Relaxed structures from a DFT study of gaseous CHF2CF2CH2F; name: 1,1,2,2,3-pentafluoropropane

They can include metastable forms and fragments. An ion may have rearranged or come apart. Learned potentials proposed many of the starting structures.

The neutral form of the molecule with SMILES FCC(F)(F)C(F)F (3 C, 5 F and 3 H atoms, singlet), relaxed in ωB97X-D3(BJ):
11
pbc="F F F"
F -1.001 1.411 -1.004
C -1.162 0.622 0.12
C -0.2 -0.551 0.042
F -0.536 -1.36 -0.997
F -0.323 -1.266 1.188
C 1.266 -0.139 -0.154
F 1.621 0.696 0.857
F 2.053 -1.235 -0.099
H -2.184 0.237 0.147
H -0.947 1.217 1.009
H 1.414 0.368 -1.11

The cation of the molecule with SMILES FCC(F)(F)C(F)F (3 C, 5 F and 3 H atoms, charge +1, doublet), relaxed in ωB97X-D3(BJ):
11
pbc="F F F"
F -0.604 1.356 -1.172
C -1.221 0.522 -0.292
C -0.364 -0.723 -0.126
F -0.014 -1.37 -1.184
F -0.629 -1.488 0.876
C 1.446 0.086 0.397
F 1.181 0.73 1.476
F 2.164 -0.961 0.57
H -2.181 0.175 -0.7
H -1.368 1.005 0.676
H 1.59 0.667 -0.521

The anion of the molecule with SMILES FCC(F)(F)C(F)F (3 C, 5 F and 3 H atoms, charge -1, doublet), relaxed in ωB97X-D3(BJ):
11
pbc="F F F"
F -0.328 2.303 -1.028
C -0.79 0.444 1.062
C -0.258 -0.682 0.273
F -1.263 -1.274 -0.478
F 0.219 -1.698 1.077
C 0.835 -0.22 -0.705
F 1.978 0.009 0.018
F 1.131 -1.233 -1.582
H -0.792 1.417 0.549
H -1.246 0.221 2.019
H 0.514 0.714 -1.205

The neutral form of the molecule with SMILES FC[C](F)C(F)F (3 C, 4 F and 3 H atoms, doublet), relaxed in ωB97X-D3(BJ):
10
pbc="F F F"
F 1.866 -0.765 -0.722
C 1.289 -0.088 0.365
C 0.019 0.547 -0.033
F 0.106 1.674 -0.745
C -1.292 -0.152 -0.212
F -1.277 -1.313 0.494
F -2.307 0.623 0.267
H 2.002 0.672 0.691
H 1.116 -0.818 1.156
H -1.521 -0.38 -1.26

The cation of the molecule with SMILES FC[C](F)C(F)F (3 C, 4 F and 3 H atoms, charge +1, singlet), relaxed in ωB97X-D3(BJ):
10
pbc="F F F"
F -2.367 -0.578 0.294
C -1.283 -0.061 -0.299
C -0.075 -0.222 0.502
F -0.138 -0.787 1.614
C 1.321 0.247 0.059
F 1.192 0.814 -1.144
F 2.065 -0.863 -0.012
H -1.065 -0.528 -1.282
H -1.388 1.02 -0.519
H 1.739 0.957 0.787

The anion of the molecule with SMILES FC[C](F)C(F)F (3 C, 4 F and 3 H atoms, charge -1, singlet), relaxed in ωB97X-D3(BJ):
10
pbc="F F F"
F 1 -1.099 2.02
C 1.276 0.136 -0.545
C -0.014 0.35 -0.707
F -0.536 0.952 -1.816
C -1.031 -0.048 0.315
F -1.762 1.057 0.709
F -1.957 -0.906 -0.248
H 1.989 0.438 -1.305
H 1.554 -0.36 0.4
H -0.517 -0.52 1.176

The neutral form of the molecule with SMILES F[CH]C(F)(F)C(F)F (3 C, 5 F and 2 H atoms, doublet), relaxed in ωB97X-D3(BJ):
10
pbc="F F F"
F 2.463 -0.543 0.244
C 1.36 -0.012 -0.266
C 0.095 -0.351 0.429
F -0.186 -1.692 0.34
F 0.178 -0.072 1.759
C -1.119 0.399 -0.136
F -0.938 1.731 0.01
F -1.232 0.13 -1.461
H 1.416 0.317 -1.295
H -2.035 0.094 0.377

The cation of the molecule with SMILES F[CH]C(F)(F)C(F)F (3 C, 5 F and 2 H atoms, charge +1, singlet), relaxed in ωB97X-D3(BJ):
10
pbc="F F F"
F 1.872 0.783 0.679
C 1.147 0.169 -0.177
C -0.033 -0.672 0.381
F -0.124 -1.854 -0.206
F -0.005 -0.777 1.699
C -1.123 0.322 -0.102
F 0.06 1.22 -0.693
F -1.837 -0.044 -1.098
H 1.653 -0.136 -1.094
H -1.611 0.989 0.61

The anion of the molecule with SMILES F[CH]C(F)(F)C(F)F (3 C, 5 F and 2 H atoms, charge -1, singlet), relaxed in ωB97X-D3(BJ):
10
pbc="F F F"
F 2.044 -1.531 0.533
C 0.889 -0.969 0.109
C 0.589 0.277 0.442
F -1.287 -1.629 -1.383
F 1.386 1.061 1.209
C -0.686 0.878 -0.032
F -1.448 1.298 1.043
F -0.435 2.028 -0.757
H 0.183 -1.553 -0.525
H -1.235 0.14 -0.639

The neutral form of the molecule with SMILES [CH2]C(F)(F)C(F)F (3 C, 4 F and 3 H atoms, doublet), relaxed in ωB97X-D3(BJ):
10
pbc="F F F"
C -1.362 -0.424 0.157
C -0.26 0.483 -0.228
F -0.355 1.674 0.435
F -0.299 0.758 -1.567
C 1.157 -0.054 0.056
F 1.285 -0.295 1.383
F 1.33 -1.224 -0.606
H -1.749 -0.381 1.164
H -1.67 -1.196 -0.533
H 1.923 0.66 -0.26

The anion of the molecule with SMILES [CH2]C(F)(F)C(F)F (3 C, 4 F and 3 H atoms, charge -1, singlet), relaxed in ωB97X-D3(BJ):
10
pbc="F F F"
C 1.493 -0.095 -0.753
C 0.539 -0.414 0.103
F 0.838 -1.09 1.231
F -1.632 1.717 1.876
C -0.925 -0.07 0.031
F -1.171 0.444 -1.227
F -1.636 -1.259 0.098
H 2.526 -0.354 -0.553
H 1.236 0.449 -1.651
H -1.27 0.671 0.844
